Relaxed surfaces of AlHfPd2 (Fm-3m)

Miller indices refer to the conventional cell with roughly a = 6.4 Å. A slab's termination, or an adsorbate's site, needn't be the most stable one. Unless it was free, the lattice is the bulk crystal's, which may come from another functional.

A (110) slab (7 Al, 7 Hf and 14 Pd atoms), relaxed in r2SCAN:
28
Lattice="4.5156 0 0 0 6.386 0 0 0 28.5468" pbc="T T F"
Hf 0 3.193 7.424
Al 0 0 7.559
Pd 2.258 1.569 7.597
Pd 2.258 4.817 7.597
Hf 2.258 0 9.743
Pd 0 1.691 9.698
Al 2.258 3.193 9.691
Pd 0 4.695 9.698
Al 0 0 12.003
Pd 2.258 1.561 12.004
Hf 0 3.193 11.998
Pd 2.258 4.825 12.004
Hf 2.258 0 14.273
Pd 0 1.644 14.273
Al 2.258 3.193 14.273
Pd 0 4.742 14.273
Al 0 0 16.544
Pd 2.258 1.561 16.543
Hf 0 3.193 16.549
Pd 2.258 4.825 16.543
Hf 2.258 0 18.804
Pd 0 1.691 18.849
Pd 0 4.695 18.849
Al 2.258 3.193 18.856
Pd 2.258 1.569 20.949
Pd 2.258 4.817 20.949
Al 0 0 20.988
Hf 0 3.193 21.123

A (111) slab (8 Al, 8 Hf and 16 Pd atoms), relaxed in r2SCAN:
32
Lattice="4.5156 0 0 0 7.8212 0 0 0 29.7479" pbc="T T F"
Al 0 7.82 7.797
Pd 0 2.523 8.609
Pd 2.258 6.631 8.631
Hf 2.258 1.342 9.246
Hf 0 5.186 9.247
Pd 2.258 3.945 10.183
Pd 0 7.708 10.434
Al 0 2.586 11.174
Al 2.258 6.484 11.196
Pd 2.258 1.306 11.973
Pd 0 5.168 12.047
Hf 2.258 3.875 12.971
Hf 0 0.006 13.071
Pd 2.258 6.472 13.937
Pd 0 2.616 14.016
Al 2.258 1.309 14.876
Al 0 5.208 14.872
Pd 2.258 3.902 15.732
Pd 0 0.046 15.811
Hf 2.258 6.512 16.677
Hf 0 2.643 16.776
Pd 2.258 1.349 17.701
Pd 0 5.211 17.775
Al 0 0.034 18.552
Al 2.258 3.931 18.573
Pd 2.258 6.63 19.314
Pd 0 2.573 19.564
Hf 2.258 1.332 20.501
Hf 0 5.176 20.501
Pd 2.258 3.995 21.139
Pd 0 7.708 21.117
Al 2.258 6.519 21.951

A (331) slab (14 Al, 14 Hf and 28 Pd atoms), relaxed in r2SCAN:
56
Lattice="9.0312 0 0 2.2578 9.8415 0 0 0 25.2554" pbc="T T F"
Al 2.212 9.625 7.786
Pd 4.388 8.139 8.14
Pd 9.08 8.16 8.179
Hf 2.215 6.655 8.287
Hf 6.742 6.712 8.257
Pd 8.97 5.13 8.684
Pd 4.503 5.141 8.793
Al 6.732 3.638 9.032
Al 2.244 3.681 8.997
Pd 9.006 2.168 9.179
Pd 4.492 2.221 9.449
Hf 2.224 0.61 9.5
Hf 6.763 0.608 9.58
Pd 6.734 8.858 9.886
Pd 2.22 8.699 10.309
Al 4.486 7.233 10.485
Al 9.014 7.236 10.497
Pd 6.75 5.744 10.733
Pd 2.243 5.717 10.874
Hf 8.994 4.145 11.123
Hf 4.509 4.158 11.258
Pd 2.186 2.602 11.482
Pd 6.778 2.574 11.604
Al 4.516 1.06 11.802
Al 9.018 1.062 11.775
Pd 4.535 9.447 12.035
Pd 9.018 9.43 12.181
Hf 6.747 7.81 12.497
Hf 2.284 7.729 12.759
Pd 9.044 6.109 13.075
Pd 4.496 6.092 13.221
Al 2.258 4.638 13.453
Al 6.786 4.636 13.48
Pd 9.026 3.123 13.651
Pd 4.587 3.096 13.774
Hf 2.265 1.54 13.997
Hf 6.81 1.553 14.132
Pd 6.788 9.823 14.381
Pd 2.281 9.795 14.523
Al 4.545 8.307 14.77
Al 9.048 8.303 14.759
Pd 6.811 6.84 14.947
Pd 2.298 6.681 15.369
Hf 9.042 5.09 15.676
Pd 2.281 3.477 15.806
Hf 4.55 5.088 15.756
Pd 6.799 3.529 16.076
Al 9.072 2.06 16.223
Al 4.529 2.017 16.258
Pd 2.271 0.557 16.462
Pd 6.834 0.568 16.571
Hf 2.289 8.827 16.999
Hf 6.816 8.885 16.969
Pd 4.643 7.401 17.115
Pd 8.983 7.379 17.077
Al 6.819 5.914 17.469

A (211) slab (8 Al, 8 Hf and 16 Pd atoms), relaxed in r2SCAN:
32
Lattice="4.5156 0 0 0 11.0609 0 0 0 24.1248" pbc="T T F"
Pd 2.258 6.509 7.637
Hf 2.258 9.324 7.646
Pd 2.258 1.042 7.729
Al 2.258 3.759 7.738
Hf 0 5.519 8.589
Pd 0 8.375 8.642
Al 0 0.063 8.701
Pd 0 2.814 8.856
Al 2.258 7.286 10.059
Hf 2.258 1.774 10.191
Pd 2.258 9.957 10.208
Pd 2.258 4.5 10.279
Pd 0 6.287 11.129
Pd 0 0.749 11.3
Al 0 3.625 11.384
Hf 0 9.025 11.4
Al 2.258 0.062 12.741
Hf 2.258 5.723 12.725
Pd 2.258 2.938 12.825
Pd 2.258 8.461 12.996
Pd 0 10.248 13.845
Hf 0 1.913 13.933
Pd 0 4.79 13.917
Al 0 7.461 14.066
Pd 2.258 0.873 15.269
Al 2.258 3.624 15.424
Pd 2.258 6.373 15.483
Hf 2.258 9.229 15.536
Pd 0 2.645 16.396
Al 0 10.988 16.386
Hf 0 5.424 16.478
Pd 0 8.239 16.488
